Relaxed structures: ZnTe/Cd0.75Mg0.25S0.5625Se0.4375 on ZnTe(110)

Each layer is strained to the substrate's lattice, and an alloy is one quasirandom cell.

Bulk Cd0.75Mg0.25S0.5625Se0.4375, strained in its (110) plane (12 Cd, 4 Mg, 9 S and 7 Se atoms), relaxed in r2SCAN+rVV10:
32
Lattice="8.6083 0 0 0 12.174 0 0 0 8.1477" pbc="T T T"
Cd 4.358 0.066 1.03
S 6.431 4.548 1.044
Cd 0.01 5.916 1.029
Se 2.17 10.705 1.048
S 2.18 4.496 1.08
Cd 4.296 5.987 1.085
S 6.431 10.715 1.052
Cd 8.547 12.165 1.099
Mg 2.177 2.959 3.012
S 0.037 1.639 3.059
S 4.283 1.589 3.106
Cd 6.454 3.005 3.084
S 4.337 7.564 3.106
Se 8.572 7.59 3.095
Cd 2.22 9.009 3.087
Cd 6.381 9.132 3.072
Se 2.174 4.614 5.009
Mg 4.366 6.035 5.03
Cd 8.554 12.156 5.02
Mg 4.37 0.072 5.066
S 6.435 4.654 5.067
Mg 8.548 5.971 5.086
Se 2.223 10.77 5.074
S 6.38 10.77 5.065
S 4.335 1.531 7.068
Se 8.579 1.589 7.131
Cd 2.231 3.015 7.132
Cd 6.376 3.088 7.101
Se 4.336 7.569 7.1
Se 8.566 7.575 7.095
Cd 2.148 9.077 7.111
Cd 6.445 9.213 7.122

A superlattice of the two layers (24 Cd, 8 Mg, 18 S, 14 Se, 32 Te and 32 Zn atoms), relaxed in r2SCAN:
128
Lattice="8.6083 0 0 0 12.174 0 0 0 33.5121" pbc="T T T"
Zn 4.321 0.172 0.962
Zn 0.002 0.135 1.063
Te 2.161 4.689 1.126
Te 6.446 4.688 1.149
Zn 4.31 6.223 1.06
Zn 8.601 6.204 1.056
Te 2.168 10.807 1.128
Te 6.456 10.795 1.109
Te 4.305 1.641 3.186
Te 0.002 1.653 3.228
Te 0.005 7.745 3.206
Te 4.302 7.747 3.216
Zn 2.157 3.171 3.273
Zn 6.453 3.162 3.288
Zn 2.155 9.277 3.264
Zn 6.456 9.264 3.252
Zn 0.001 0.132 5.376
Zn 4.306 0.133 5.356
Te 2.154 4.699 5.412
Te 6.457 4.703 5.413
Zn 0.003 6.225 5.363
Zn 4.304 6.224 5.368
Te 2.153 10.786 5.413
Te 6.458 10.782 5.404
Te -0.001 1.653 7.533
Te 4.306 1.652 7.519
Te 0 7.737 7.528
Te 4.305 7.735 7.534
Zn 2.153 3.172 7.564
Zn 6.456 3.172 7.559
Zn 2.153 9.254 7.555
Zn 6.456 9.258 7.559
Zn 4.306 0.134 9.67
Zn 8.606 0.131 9.679
Te 2.153 4.689 9.723
Te 6.456 4.691 9.713
Zn 0 6.212 9.673
Zn 4.304 6.214 9.686
Te 2.153 10.785 9.699
Te 6.455 10.78 9.717
Te 0 1.654 11.83
Te 4.304 1.65 11.832
Te 0 7.741 11.824
Te 4.303 7.742 11.834
Zn 2.153 3.175 11.896
Zn 6.455 3.17 11.875
Zn 2.152 9.261 11.852
Zn 6.456 9.261 11.887
Zn 4.309 0.129 13.976
Zn 8.601 0.135 13.969
Te 6.456 4.694 14.027
Zn 4.31 6.223 13.976
Zn 8.602 6.226 13.966
Te 2.15 10.783 14.006
Te 2.152 4.697 14.058
Te 6.457 10.769 14.057
Te 4.31 1.658 16.122
Te 8.601 1.666 16.108
Te 4.311 7.724 16.139
Te 8.598 7.724 16.127
Zn 2.151 9.242 16.149
Zn 2.156 3.185 16.249
Zn 6.451 3.197 16.216
Zn 6.454 9.282 16.268
S 6.444 4.438 18.192
Cd 0.016 5.829 18.221
Se 2.156 10.56 18.207
S 6.442 10.564 18.229
S 2.165 4.378 18.258
Cd 4.29 5.871 18.265
Cd 4.354 12.072 18.317
Cd 8.547 12.05 18.277
Mg 2.162 2.814 20.199
Cd 6.448 2.881 20.244
S 0.028 1.505 20.261
S 4.339 7.421 20.319
Se 8.57 7.445 20.335
Cd 2.216 8.859 20.257
Cd 6.387 8.986 20.263
S 4.275 1.465 20.36
Se 2.17 4.479 22.187
Mg 4.368 5.896 22.235
Se 2.23 10.637 22.241
Cd 8.555 12.023 22.229
S 6.43 4.511 22.251
Mg 8.537 5.82 22.311
S 6.375 10.639 22.251
Mg 4.374 12.124 22.308
S 4.334 1.398 24.301
Se 8.582 1.455 24.338
Cd 2.231 2.89 24.319
Cd 6.378 2.956 24.296
Se 4.332 7.426 24.303
Se 8.568 7.434 24.309
Cd 2.148 8.948 24.285
Cd 6.443 9.073 24.304
S 2.177 4.355 26.426
S 6.433 4.42 26.386
Cd 0.016 5.792 26.408
Cd 4.29 5.853 26.447
Se 2.166 10.559 26.39
S 6.432 10.579 26.381
Cd 4.353 12.1 26.411
Cd 8.549 12.033 26.46
S 0.033 1.504 28.428
Mg 2.164 2.818 28.357
Cd 6.45 2.876 28.422
Cd 2.218 8.871 28.44
Cd 6.386 8.993 28.391
S 4.274 1.46 28.482
S 4.339 7.425 28.474
Se 8.572 7.445 28.493
Se 2.174 4.486 30.326
S 6.433 4.515 30.415
Mg 4.369 5.896 30.397
Se 2.232 10.65 30.414
S 6.377 10.659 30.363
Cd 8.558 12.025 30.401
Mg 4.372 12.124 30.442
Mg 8.544 5.818 30.485
Cd 6.449 9.081 32.395
S 4.33 1.39 32.467
Se 8.594 1.462 32.522
Cd 2.238 2.898 32.459
Cd 6.38 2.952 32.458
Se 4.327 7.463 32.457
Se 8.583 7.473 32.472
Cd 2.155 8.998 32.487
